Relaxed structures: P-3m1 Ta2C(10-10) on Cm B4C(010)

8 cells of Ta2C(10-10) on 3 of B4C(010), with [0001] along [102]; the film is strained by −0.8% and −4.6% in the plane and +1.9% along its normal. The learned potential PET-MAD placed the film on the substrate, for up to three pairs of terminations. DFT then relaxed up to 6 Å on each side of the interface, with the rest of the substrate held and the rest of the film rigid, and the same atoms of each slab alone.

The interface (216 B, 94 C and 80 Ta atoms), relaxed in r2SCAN+rVV10:
390
Lattice="5.8719 7.6664 0 -9.252 7.6664 0 0 0 43.2" pbc="T T F"
B -7.317 7.822 6.514
B -2.276 7.822 6.514
B 2.765 7.822 6.514
B -7.606 9.332 6.763
B -2.565 9.332 6.763
B 2.476 9.332 6.763
B -8.779 8.185 7.143
B -3.738 8.185 7.143
B 1.303 8.185 7.143
B -7.136 6.344 7.256
B -2.094 6.344 7.256
B 2.947 6.344 7.256
B -6.206 8.88 7.607
B -1.165 8.88 7.607
B 3.876 8.88 7.607
C -2.809 2.494 7.908
C -7.019 10.16 7.908
C -1.978 10.16 7.908
C -4.936 8.132 7.999
C 0.105 8.132 7.999
C 5.146 8.132 7.999
B -2.14 3.897 8.063
B 2.901 3.897 8.063
C -2.992 5.29 8.06
C 2.05 5.29 8.06
B -5.606 6.657 8.052
B -0.565 6.657 8.052
B 4.476 6.657 8.052
B -1.31 11.564 8.063
C -2.161 12.957 8.06
B -4.647 5.214 8.172
B 0.394 5.214 8.172
B -3.816 12.881 8.172
B -0.61 4.025 8.936
B -4.821 11.692 8.936
B 0.221 11.692 8.936
B -7.118 6.535 9.008
B -2.076 6.535 9.008
B 2.965 6.535 9.008
B -7.689 9.62 9.347
B -2.647 9.62 9.347
B 2.394 9.62 9.347
B 0.013 1.012 9.357
B -4.198 8.679 9.357
B 0.843 8.679 9.357
B -2.079 4.85 9.516
B 2.963 4.85 9.516
B -5.651 5.741 9.524
B -0.61 5.741 9.524
B -1.248 12.517 9.516
B -4.821 13.407 9.524
B 0.015 2.73 9.878
B -7.719 7.871 9.894
B -2.677 7.871 9.894
B 2.364 7.871 9.894
B -4.195 10.397 9.878
B 0.846 10.397 9.878
B -0.006 0.014 10.804
C -0.86 1.492 10.784
B -3.472 2.927 10.8
B 1.569 2.927 10.8
C -2.809 4.367 10.842
C 2.232 4.367 10.842
B -3.884 5.31 10.844
B 1.157 5.31 10.844
C -4.933 6.282 10.833
C 0.108 6.282 10.833
B -4.217 7.68 10.804
B 0.825 7.68 10.804
B -6.708 9.09 10.784
B -1.667 9.089 10.784
B 3.374 9.089 10.784
C -5.071 9.159 10.784
C -0.03 9.159 10.784
B -2.641 10.593 10.8
C -1.978 12.034 10.842
B -3.053 12.977 10.844
C -4.103 13.948 10.833
B 0.03 2.734 11.702
B -7.722 7.855 11.711
B -2.681 7.855 11.711
B 2.361 7.855 11.711
B -4.181 10.4 11.702
B 0.861 10.4 11.702
B 0.039 1.016 12.238
B -2.067 4.849 12.161
B 2.975 4.849 12.161
B -5.611 5.756 12.175
B -0.569 5.756 12.175
B -4.172 8.682 12.238
B 0.869 8.682 12.238
B -7.716 9.589 12.225
B -2.675 9.589 12.225
B 2.366 9.589 12.225
B -1.236 12.516 12.161
B -4.78 13.422 12.175
B -0.575 4.022 12.689
B -7.117 6.567 12.698
B -2.075 6.567 12.698
B 2.966 6.567 12.698
B -4.786 11.688 12.689
B 0.255 11.688 12.689
B -1.782 1.486 13.598
C -2.846 2.435 13.598
B -2.106 3.832 13.598
B 2.936 3.832 13.598
B -4.614 5.252 13.598
C -2.961 5.339 13.598
B 0.427 5.252 13.598
C 2.08 5.339 13.598
B -5.578 6.772 13.598
B -0.537 6.772 13.598
B 4.504 6.772 13.598
C -4.904 8.223 13.598
C 0.137 8.223 13.598
C 5.179 8.223 13.598
B -5.993 9.153 13.598
B -0.952 9.153 13.598
C -7.056 10.101 13.598
C -2.015 10.101 13.598
B -1.275 11.498 13.598
B -3.784 12.918 13.598
C -2.131 13.005 13.598
B -0.575 4.022 14.507
B -7.117 6.567 14.498
B -2.075 6.567 14.498
B 2.966 6.567 14.498
B -4.786 11.688 14.507
B 0.255 11.688 14.507
B 0.039 1.016 14.957
B -2.067 4.849 15.034
B 2.975 4.849 15.034
B -5.611 5.756 15.02
B -0.569 5.756 15.02
B -4.172 8.682 14.957
B 0.869 8.682 14.957
B -7.716 9.589 14.971
B -2.675 9.589 14.971
B 2.366 9.589 14.971
B -1.236 12.516 15.034
B -4.78 13.422 15.02
B 0.03 2.734 15.493
B -7.722 7.855 15.485
B -2.681 7.855 15.485
B 2.361 7.855 15.485
B -4.181 10.4 15.493
B 0.861 10.4 15.493
C -0.856 1.506 16.394
B -3.473 2.938 16.394
B 1.568 2.938 16.394
C -2.799 4.39 16.394
C 2.243 4.39 16.394
B -3.888 5.319 16.394
B 1.154 5.319 16.394
C -4.951 6.268 16.394
C 0.09 6.268 16.394
B -4.211 7.665 16.394
B 0.83 7.665 16.394
B 5.871 7.665 16.394
B -6.72 9.085 16.394
B -1.678 9.085 16.394
B 3.363 9.085 16.394
C -5.067 9.172 16.394
C -0.025 9.172 16.394
B -2.642 10.605 16.394
C -1.968 12.056 16.394
B -3.057 12.986 16.394
C -4.12 13.935 16.394
B 0.03 2.734 17.294
B -7.722 7.855 17.302
B -2.681 7.855 17.302
B 2.361 7.855 17.302
B -4.181 10.4 17.294
B 0.861 10.4 17.294
B 0.039 1.016 17.83
B -2.067 4.849 17.753
B 2.975 4.849 17.753
B -5.611 5.756 17.767
B -0.569 5.756 17.767
B -4.172 8.682 17.83
B 0.869 8.682 17.83
B -7.716 9.589 17.816
B -2.675 9.589 17.816
B 2.366 9.589 17.816
B -1.236 12.516 17.753
B -4.78 13.422 17.767
B -0.575 4.022 18.281
B -7.117 6.567 18.289
B -2.075 6.567 18.289
B 2.966 6.567 18.289
B -4.786 11.688 18.281
B 0.255 11.688 18.281
B 2.926 3.821 19.14
C -4.902 8.196 19.14
C -2.853 2.442 19.231
B -2.113 3.848 19.227
B 0.426 5.244 19.187
B -4.611 5.26 19.218
C 2.07 5.339 19.161
C -2.963 5.355 19.212
B -5.591 6.763 19.184
B -0.523 6.772 19.192
B 4.49 6.755 19.212
C 0.182 8.222 19.214
C 5.17 8.202 19.188
B -5.983 9.135 19.167
B -0.916 9.14 19.209
B 4.082 9.146 19.224
C -7.045 10.082 19.153
C -1.969 10.098 19.168
B -1.25 11.495 19.197
B -3.788 12.916 19.203
C -2.139 12.983 19.188
B -4.804 11.702 20.04
B -0.58 4.012 20.137
B -7.158 6.498 20.078
B -2.05 6.593 20.117
B 2.963 6.571 20.125
B 0.271 11.707 20.155
B -4.099 8.729 20.392
B 2.931 4.824 20.535
B -7.71 9.459 20.473
B -2.633 9.605 20.531
B 0.04 0.885 20.555
B -5.625 5.788 20.621
B -0.527 5.765 20.61
B 0.909 8.694 20.589
B 2.362 9.637 20.627
B -1.276 12.495 20.645
B -2.135 4.904 20.692
B -4.782 13.372 20.654
B -4.191 10.411 20.911
B 0.072 2.629 21.023
B -7.772 7.73 21.128
B -2.672 7.889 21.079
B 2.392 7.88 21.173
B 0.849 10.421 21.206
C 2.141 4.228 21.735
C -5.017 9.182 21.681
B -4.18 7.809 21.84
B -6.58 8.998 21.775
B 1.651 2.705 21.893
C 0.184 6.369 21.925
C -0.067 9.194 21.949
B -2.797 10.655 21.919
C -0.834 1.437 21.962
C -5.161 6.632 21.968
B 0.848 7.761 22.027
B -1.719 9.182 22.012
B 3.464 9.193 21.969
C -2.062 12.075 21.956
C -3 4.553 22.069
B 5.793 7.591 22.065
C -4.266 13.818 22.126
B -3.419 2.933 22.167
B 0.976 5.045 22.446
B -4.417 5.351 22.442
B -6.536 7.375 22.437
B -4.488 10.355 22.666
B 0.255 2.505 22.782
B -3.043 12.934 22.797
B -6.229 10.972 22.888
B 0.757 10.32 23.036
B 2.58 4.946 23.072
B 3.747 6.348 23.08
B -1.753 4.628 23.154
B -0.525 5.883 23.169
B 0.267 11.948 23.225
B -0.182 4.134 23.301
B -1.397 12.316 23.375
Ta -7.934 8.323 23.945
Ta -0.57 8.309 24.02
Ta 1.81 6.635 24.138
Ta -1.354 2.489 24.193
Ta -5.739 6.288 24.215
Ta -2.681 10.178 24.187
Ta -3.536 4.344 24.3
Ta -4.91 12.132 24.254
Ta 1.46 3.647 24.97
Ta -5.475 9.313 25.072
Ta -3.2 7.32 25.21
Ta 4.403 7.362 25.166
Ta 2.03 9.254 25.236
Ta -0.25 11.137 25.214
Ta -2.515 13.098 25.248
Ta -0.941 5.408 25.257
C -8.735 7.423 25.945
C 1.12 5.494 25.982
C -1.232 7.377 26.014
C -3.535 9.272 25.993
C -5.829 11.228 26.008
C -1.86 1.595 26.093
C -6.45 5.442 26.11
C -4.182 3.494 26.158
Ta 0.143 1.663 26.851
Ta 3.081 5.51 26.89
Ta -6.798 7.425 26.901
Ta 0.724 7.404 26.902
Ta -1.576 9.276 26.923
Ta -3.873 11.198 26.927
Ta -2.212 3.526 26.981
Ta -4.488 5.481 26.966
Ta -6.562 10.297 27.837
Ta 0.39 4.535 27.863
Ta -1.939 6.443 27.917
Ta -4.256 8.367 27.882
Ta 3.323 8.353 27.909
Ta 0.974 10.261 27.936
Ta -1.324 12.201 27.923
Ta -3.605 14.132 27.885
C -0.586 0.726 28.762
C -2.924 2.61 28.805
C -5.237 4.537 28.797
C 2.338 4.547 28.757
C -7.534 6.474 28.774
C 0.023 6.45 28.774
C -2.3 8.372 28.786
C -4.619 10.29 28.778
Ta -0.959 2.63 29.684
Ta -3.272 4.547 29.684
Ta -5.585 6.463 29.684
Ta 1.977 6.463 29.684
Ta -7.898 8.38 29.684
Ta -0.336 8.38 29.684
Ta -2.649 10.297 29.684
Ta -4.962 12.213 29.684
Ta 1.566 3.591 30.614
Ta -0.747 5.508 30.614
Ta -3.06 7.424 30.614
Ta 4.502 7.424 30.614
Ta -5.373 9.341 30.614
Ta 2.189 9.341 30.614
Ta -0.124 11.258 30.614
Ta -2.437 13.174 30.614
C -1.743 1.673 31.518
C -4.056 3.59 31.518
C -6.369 5.506 31.518
C 1.193 5.506 31.518
C -8.682 7.423 31.518
C -1.12 7.423 31.518
C -3.433 9.34 31.518
C -5.746 11.256 31.518
Ta 0.214 1.688 32.41
Ta -2.099 3.605 32.41
Ta -4.412 5.521 32.41
Ta 3.15 5.521 32.41
Ta -6.725 7.438 32.41
Ta 0.837 7.438 32.41
Ta -1.476 9.354 32.41
Ta -3.789 11.271 32.41
Ta 0.44 4.564 33.333
Ta -1.873 6.48 33.333
Ta -4.186 8.397 33.333
Ta 3.376 8.397 33.333
Ta -6.499 10.314 33.333
Ta 1.063 10.314 33.333
Ta -1.25 12.23 33.333
Ta -3.563 14.147 33.333
C -0.539 0.738 34.267
C -2.852 2.654 34.267
C -5.165 4.571 34.267
C 2.397 4.571 34.267
C -7.478 6.488 34.267
C 0.084 6.488 34.267
C -2.229 8.404 34.267
C -4.542 10.321 34.267
Ta -0.901 2.659 35.172
Ta -3.214 4.575 35.172
Ta -5.527 6.492 35.172
Ta 2.035 6.492 35.172
Ta -7.84 8.409 35.172
Ta -0.278 8.409 35.172
Ta -2.591 10.325 35.172
Ta -4.904 12.242 35.172
Ta 1.686 3.663 36.108
Ta -0.628 5.579 36.108
Ta -2.941 7.496 36.108
Ta 4.622 7.496 36.108
Ta -5.253 9.412 36.108
Ta 2.308 9.412 36.108
Ta -0.005 11.329 36.108
Ta -2.317 13.246 36.108
C -1.686 1.685 36.801
C -3.999 3.601 36.801
C -6.312 5.518 36.801
C 1.25 5.518 36.801
C -8.625 7.434 36.801
C -1.063 7.434 36.801
C -3.376 9.351 36.801
C -5.689 11.268 36.801

The strained slab of P-3m1 Ta2C(10-10) alone (40 C and 80 Ta atoms), relaxed in r2SCAN+rVV10:
120
Lattice="5.8719 7.6664 0 -9.252 7.6664 0 0 0 25.6" pbc="T T F"
Ta -1.85 1.655 6.547
Ta -4.163 3.572 6.547
Ta -6.476 5.488 6.547
Ta 1.086 5.488 6.547
Ta -8.789 7.405 6.547
Ta -1.227 7.405 6.547
Ta -3.54 9.321 6.547
Ta -5.853 11.238 6.547
Ta 0.843 2.669 7.41
Ta -1.47 4.586 7.41
Ta -3.783 6.503 7.41
Ta 3.779 6.503 7.41
Ta -6.096 8.419 7.41
Ta 1.466 8.419 7.41
Ta -0.847 10.336 7.41
Ta -3.16 12.252 7.41
C -1.124 2.622 8.287
C -3.437 4.539 8.287
C -5.75 6.455 8.287
C 1.812 6.455 8.287
C -8.063 8.372 8.287
C -0.501 8.372 8.287
C -2.814 10.288 8.287
C -5.127 12.205 8.287
Ta -0.771 0.669 9.188
Ta -3.084 2.586 9.188
Ta -5.398 4.502 9.188
Ta 2.164 4.502 9.188
Ta -7.71 6.419 9.188
Ta -0.149 6.419 9.188
Ta -2.461 8.336 9.188
Ta -4.774 10.252 9.188
Ta -0.406 3.535 10.14
Ta -2.719 5.452 10.14
Ta -5.032 7.368 10.14
Ta 2.53 7.368 10.14
Ta -7.345 9.285 10.14
Ta 0.217 9.285 10.14
Ta -2.096 11.202 10.14
Ta -4.409 13.118 10.14
C -0.039 1.618 11.041
C -2.352 3.534 11.041
C -4.665 5.451 11.041
C 2.897 5.451 11.041
C -6.978 7.367 11.041
C 0.584 7.367 11.041
C -1.729 9.284 11.041
C -4.042 11.201 11.041
Ta 0.94 5.445 11.936
Ta -1.373 7.362 11.936
Ta -3.686 9.278 11.936
Ta 3.876 9.278 11.936
Ta -5.999 11.195 11.936
Ta 1.563 11.195 11.936
Ta -0.75 13.111 11.936
Ta -3.063 15.028 11.936
Ta 0.728 2.567 12.866
Ta -1.585 4.484 12.866
Ta -3.898 6.401 12.866
Ta 3.664 6.401 12.866
Ta -6.211 8.317 12.866
Ta 1.351 8.317 12.866
Ta -0.962 10.234 12.866
Ta -3.275 12.15 12.866
C -1.211 2.569 13.77
C -3.525 4.485 13.77
C -5.837 6.402 13.77
C 1.724 6.402 13.77
C -8.15 8.319 13.77
C -0.588 8.319 13.77
C -2.901 10.235 13.77
C -5.215 12.152 13.77
Ta 2.081 4.471 14.662
Ta -0.232 6.387 14.662
Ta -2.545 8.304 14.662
Ta 5.017 8.304 14.662
Ta -4.858 10.22 14.662
Ta 2.704 10.22 14.662
Ta 0.391 12.137 14.662
Ta -1.922 14.053 14.662
Ta -0.458 3.511 15.585
Ta -2.771 5.428 15.585
Ta -5.084 7.345 15.585
Ta 2.478 7.345 15.585
Ta -7.397 9.261 15.585
Ta 0.165 9.261 15.585
Ta -2.148 11.178 15.585
Ta -4.461 13.094 15.585
C -0.102 1.588 16.519
C -2.415 3.504 16.519
C -4.728 5.421 16.519
C 2.833 5.421 16.519
C -7.041 7.337 16.519
C 0.52 7.337 16.519
C -1.792 9.254 16.519
C -4.105 11.171 16.519
Ta 0.883 5.417 17.425
Ta -1.43 7.333 17.425
Ta -3.743 9.25 17.425
Ta 3.819 9.25 17.425
Ta -6.056 11.166 17.425
Ta 1.506 11.166 17.425
Ta -0.807 13.083 17.425
Ta -3.12 14.999 17.425
Ta 0.609 2.496 18.36
Ta -1.704 4.412 18.36
Ta -4.017 6.329 18.36
Ta 3.545 6.329 18.36
Ta -6.33 8.246 18.36
Ta 1.232 8.246 18.36
Ta -1.081 10.162 18.36
Ta -3.394 12.079 18.36
C -1.268 2.557 19.053
C -3.581 4.474 19.053
C -5.894 6.391 19.053
C 1.667 6.391 19.053
C -8.207 8.307 19.053
C -0.646 8.307 19.053
C -2.958 10.224 19.053
C -5.271 12.14 19.053

The interface (216 B, 94 C and 80 Ta atoms), relaxed in r2SCAN+rVV10:
390
Lattice="5.8719 7.6664 0 -9.252 7.6664 0 0 0 43.2" pbc="T T F"
B -7.317 7.822 6.519
B -2.276 7.822 6.519
B 2.765 7.822 6.519
B -7.606 9.332 6.768
B -2.565 9.332 6.768
B 2.476 9.332 6.768
B -8.779 8.185 7.148
B -3.738 8.185 7.148
B 1.303 8.185 7.148
B -7.136 6.344 7.261
B -2.094 6.344 7.261
B 2.947 6.344 7.261
B -6.206 8.88 7.613
B -1.165 8.88 7.613
B 3.876 8.88 7.613
C -2.809 2.494 7.913
C -7.019 10.16 7.913
C -1.978 10.16 7.913
C -4.936 8.132 8.005
C 0.105 8.132 8.005
C 5.146 8.132 8.005
B -2.14 3.897 8.069
B 2.901 3.897 8.069
C -2.992 5.29 8.065
C 2.05 5.29 8.065
B -5.606 6.657 8.058
B -0.565 6.657 8.058
B 4.476 6.657 8.058
B -1.31 11.564 8.069
C -2.161 12.957 8.065
B -4.647 5.214 8.178
B 0.394 5.214 8.178
B -3.816 12.881 8.178
B -0.61 4.025 8.942
B -4.821 11.692 8.942
B 0.221 11.692 8.942
B -7.118 6.535 9.014
B -2.076 6.535 9.014
B 2.965 6.535 9.014
B 0.013 1.012 9.363
B -4.198 8.679 9.363
B 0.843 8.679 9.363
B -7.689 9.62 9.352
B -2.647 9.62 9.352
B 2.394 9.62 9.352
B -2.079 4.85 9.521
B 2.963 4.85 9.521
B -5.651 5.741 9.53
B -0.61 5.741 9.53
B -1.248 12.517 9.521
B -4.821 13.407 9.53
B 0.015 2.73 9.884
B -7.719 7.871 9.9
B -2.677 7.871 9.9
B 2.364 7.871 9.9
B -4.195 10.397 9.884
B 0.846 10.397 9.884
B -0.006 0.014 10.809
C -0.86 1.492 10.789
B -3.472 2.927 10.805
B 1.569 2.927 10.805
C -2.809 4.367 10.848
C 2.232 4.367 10.848
B -3.884 5.31 10.849
B 1.157 5.31 10.849
C -4.933 6.282 10.838
C 0.108 6.282 10.838
B -4.217 7.68 10.809
B 0.825 7.68 10.809
B -6.708 9.09 10.789
B -1.667 9.089 10.789
B 3.374 9.089 10.789
C -5.071 9.159 10.789
C -0.03 9.159 10.789
B -2.641 10.593 10.805
C -1.978 12.034 10.848
B -3.053 12.977 10.849
C -4.103 13.948 10.838
B 0.03 2.734 11.708
B -7.722 7.855 11.716
B -2.681 7.855 11.716
B 2.361 7.855 11.716
B -4.181 10.4 11.708
B 0.861 10.4 11.708
B 0.039 1.016 12.244
B -2.067 4.849 12.167
B 2.975 4.849 12.167
B -5.611 5.756 12.181
B -0.569 5.756 12.181
B -4.172 8.682 12.244
B 0.869 8.682 12.244
B -7.716 9.589 12.23
B -2.675 9.589 12.23
B 2.366 9.589 12.23
B -1.236 12.516 12.167
B -4.78 13.422 12.181
B -0.575 4.022 12.695
B -7.117 6.567 12.703
B -2.075 6.567 12.703
B 2.966 6.567 12.703
B -4.786 11.688 12.695
B 0.255 11.688 12.695
B -1.782 1.486 13.603
C -2.846 2.435 13.603
B -2.106 3.832 13.603
B 2.936 3.832 13.603
B -4.614 5.252 13.603
C -2.961 5.339 13.603
B 0.427 5.252 13.603
C 2.08 5.339 13.603
B -5.578 6.772 13.603
B -0.537 6.772 13.603
B 4.504 6.772 13.603
C -4.904 8.223 13.603
C 0.137 8.223 13.603
C 5.179 8.223 13.603
B -5.993 9.153 13.603
B -0.952 9.153 13.603
C -7.056 10.101 13.603
C -2.015 10.101 13.603
B -1.275 11.498 13.603
B -3.784 12.918 13.603
C -2.131 13.005 13.603
B -0.575 4.022 14.512
B -7.117 6.567 14.504
B -2.075 6.567 14.504
B 2.966 6.567 14.504
B -4.786 11.688 14.512
B 0.255 11.688 14.512
B 0.039 1.016 14.963
B -2.067 4.849 15.04
B 2.975 4.849 15.04
B -5.611 5.756 15.026
B -0.569 5.756 15.026
B -4.172 8.682 14.963
B 0.869 8.682 14.963
B -7.716 9.589 14.976
B -2.675 9.589 14.976
B 2.366 9.589 14.976
B -1.236 12.516 15.04
B -4.78 13.422 15.026
B 0.03 2.734 15.499
B -7.722 7.855 15.49
B -2.681 7.855 15.49
B 2.361 7.855 15.49
B -4.181 10.4 15.499
B 0.861 10.4 15.499
C -0.856 1.506 16.399
B -3.473 2.938 16.399
B 1.568 2.938 16.399
C -2.799 4.39 16.399
C 2.243 4.39 16.399
B -3.888 5.319 16.399
B 1.154 5.319 16.399
C -4.951 6.268 16.399
C 0.09 6.268 16.399
B -4.211 7.665 16.399
B 0.83 7.665 16.399
B 5.871 7.665 16.399
B -6.72 9.085 16.399
B -1.678 9.085 16.399
B 3.363 9.085 16.399
C -5.067 9.172 16.399
C -0.025 9.172 16.399
B -2.642 10.605 16.399
C -1.968 12.056 16.399
B -3.057 12.986 16.399
C -4.12 13.935 16.399
B 0.03 2.734 17.299
B -7.722 7.855 17.308
B -2.681 7.855 17.308
B 2.361 7.855 17.308
B -4.181 10.4 17.299
B 0.861 10.4 17.299
B 0.039 1.016 17.835
B -2.067 4.849 17.758
B 2.975 4.849 17.758
B -5.611 5.756 17.772
B -0.569 5.756 17.772
B -4.172 8.682 17.835
B 0.869 8.682 17.835
B -7.716 9.589 17.822
B -2.675 9.589 17.822
B 2.366 9.589 17.822
B -1.236 12.516 17.758
B -4.78 13.422 17.772
B -0.575 4.022 18.286
B -7.117 6.567 18.295
B -2.075 6.567 18.295
B 2.966 6.567 18.295
B -4.786 11.688 18.286
B 0.255 11.688 18.286
C 0.135 8.182 19.142
C -1.96 10.104 19.143
B -1.752 1.473 19.193
C -2.805 2.432 19.165
B -2.109 3.839 19.21
B 2.939 3.839 19.228
B 0.43 5.239 19.228
B -4.617 5.271 19.196
C -2.974 5.331 19.194
C 2.084 5.333 19.235
B -0.539 6.747 19.192
B -5.592 6.775 19.186
B 4.508 6.755 19.219
C -4.905 8.21 19.17
C 5.196 8.197 19.183
B -0.93 9.133 19.157
B -5.997 9.152 19.23
C -7.06 10.11 19.196
B -1.274 11.513 19.182
B -3.784 12.923 19.22
C -2.14 13.018 19.192
B -2.093 6.512 20.073
B -7.128 6.585 20.119
B 2.984 6.555 20.134
B -4.756 11.691 20.129
B 0.259 11.724 20.053
B -0.608 4.029 20.156
B 0.908 8.705 20.413
B 0.037 1 20.535
B -4.096 8.62 20.466
B -2.579 9.488 20.48
B 2.403 9.569 20.513
B -5.622 5.792 20.622
B -0.583 5.753 20.626
B -7.725 9.61 20.563
B -1.266 12.541 20.594
B 2.947 4.846 20.724
B -2.159 4.858 20.683
B -4.755 13.416 20.711
B -4.051 10.33 20.937
B 0.872 10.389 20.925
B -0.026 2.698 21.087
B -2.671 7.762 21.074
B -7.69 7.888 21.148
B 2.344 7.857 21.05
C -0.941 1.473 21.847
C 0.027 9.131 21.776
C -4.995 9.201 21.802
B -4.242 7.702 21.928
B 0.872 7.773 21.871
B -1.554 8.981 21.891
B -6.593 9.135 21.88
B -2.532 10.437 21.897
C -1.913 11.911 21.921
B 1.477 2.886 22.037
C -3.024 4.462 22.007
C -5.064 6.405 22.014
C -0.09 6.503 22.025
B -9.21 7.663 21.97
B 3.325 9.116 21.956
B 2.315 10.582 21.951
C 2.092 4.479 22.091
C -4.028 13.937 22.083
B -4.299 5.198 22.538
B 0.908 5.42 22.492
B -1.474 7.328 22.46
B -3.978 10.161 22.647
B 0.684 10.358 22.614
B -0.593 11.576 22.577
B -3.002 12.835 22.689
B -0.09 2.408 22.905
B -5.747 5.915 23.315
B -2.318 4.287 23.351
B 3.34 4.554 23.444
B -4.285 11.589 23.46
B -4.54 13.228 23.493
Ta -7.721 8.253 23.611
B -1.532 12.819 23.689
B -0.969 3.502 23.938
Ta 4.595 7.891 23.891
Ta -2.888 8.104 24.121
Ta 1.482 3.888 24.178
Ta -0.67 5.971 24.162
Ta 2.363 9.716 24.196
Ta -5.371 9.877 24.26
Ta 0.337 11.719 24.472
C -2.582 6.127 25.016
C 2.682 7.833 25.021
C -4.907 7.947 24.997
C -1.721 11.819 24.993
C -4.218 13.76 24.991
C -0.328 4.087 25.241
C -7.277 9.731 25.189
C 0.455 9.716 25.166
Ta 3.013 5.921 25.765
Ta -3.77 11.771 25.82
Ta -2.3 4.148 25.904
Ta -4.463 6.153 25.922
Ta -1.477 9.869 25.945
Ta 0.034 2.084 25.96
Ta 0.778 7.878 25.985
Ta -6.743 7.895 26.171
Ta -3.507 14.596 26.771
Ta 0.476 5.022 26.933
Ta -1.809 6.994 26.924
Ta 3.448 8.816 26.908
Ta -4.09 8.942 26.922
Ta -6.462 10.773 26.941
Ta 1.205 10.75 27.012
Ta -1.133 12.734 26.962
C 3.807 6.903 27.745
C 0.818 3.087 27.817
C -1.48 5.045 27.801
C -3.745 6.992 27.817
C 1.496 8.796 27.815
C -0.803 10.77 27.801
C -3.12 12.718 27.755
C -6.049 8.893 27.878
Ta -5.071 12.691 28.648
Ta -1.133 3.111 28.693
Ta -3.42 5.046 28.697
Ta -5.69 6.944 28.746
Ta 1.871 6.902 28.695
Ta -0.463 8.843 28.716
Ta -8.046 8.862 28.736
Ta -2.767 10.792 28.668
Ta 1.599 4.053 29.658
Ta -0.714 5.97 29.658
Ta -3.027 7.886 29.658
Ta 4.535 7.886 29.658
Ta -5.34 9.803 29.658
Ta 2.222 9.803 29.658
Ta -0.091 11.719 29.658
Ta -2.404 13.636 29.658
C -0.341 4.054 30.562
C -2.654 5.971 30.562
C -4.967 7.888 30.562
C 2.595 7.888 30.562
C -7.28 9.804 30.562
C 0.282 9.804 30.562
C -2.031 11.721 30.562
C -4.344 13.637 30.562
Ta 0.032 2.139 31.466
Ta -2.281 4.056 31.466
Ta -4.594 5.972 31.466
Ta 2.968 5.972 31.466
Ta -6.907 7.889 31.466
Ta 0.655 7.889 31.466
Ta -1.658 9.805 31.466
Ta -3.971 11.722 31.466
Ta 0.429 5.008 32.423
Ta -1.884 6.925 32.423
Ta -4.197 8.841 32.423
Ta 3.364 8.841 32.423
Ta -6.51 10.758 32.423
Ta 1.051 10.758 32.423
Ta -1.262 12.675 32.423
Ta -3.575 14.591 32.423
C 0.793 3.099 33.325
C -1.52 5.016 33.325
C -3.833 6.932 33.325
C 3.729 6.932 33.325
C -6.146 8.849 33.325
C 1.416 8.849 33.325
C -0.897 10.766 33.325
C -3.21 12.682 33.325
Ta -1.182 3.065 34.143
Ta -3.495 4.982 34.143
Ta -5.808 6.898 34.143
Ta 1.754 6.898 34.143
Ta -8.121 8.815 34.143
Ta -0.559 8.815 34.143
Ta -2.872 10.732 34.143
Ta -5.185 12.648 34.143
Ta 1.511 3.991 35.204
Ta -0.802 5.907 35.204
Ta -3.115 7.824 35.204
Ta 4.447 7.824 35.204
Ta -5.428 9.74 35.204
Ta 2.134 9.74 35.204
Ta -0.179 11.657 35.204
Ta -2.492 13.574 35.204
C -0.464 3.99 36.106
C -2.777 5.907 36.106
C -5.09 7.824 36.106
C 2.472 7.824 36.106
C -7.403 9.74 36.106
C 0.159 9.74 36.106
C -2.154 11.657 36.106
C -4.467 13.573 36.106
Ta -0.101 2.088 36.749
Ta -2.414 4.005 36.749
Ta -4.727 5.921 36.749
Ta 2.835 5.921 36.749
Ta -7.04 7.838 36.749
Ta 0.522 7.838 36.749
Ta -1.791 9.755 36.749
Ta -4.104 11.671 36.749
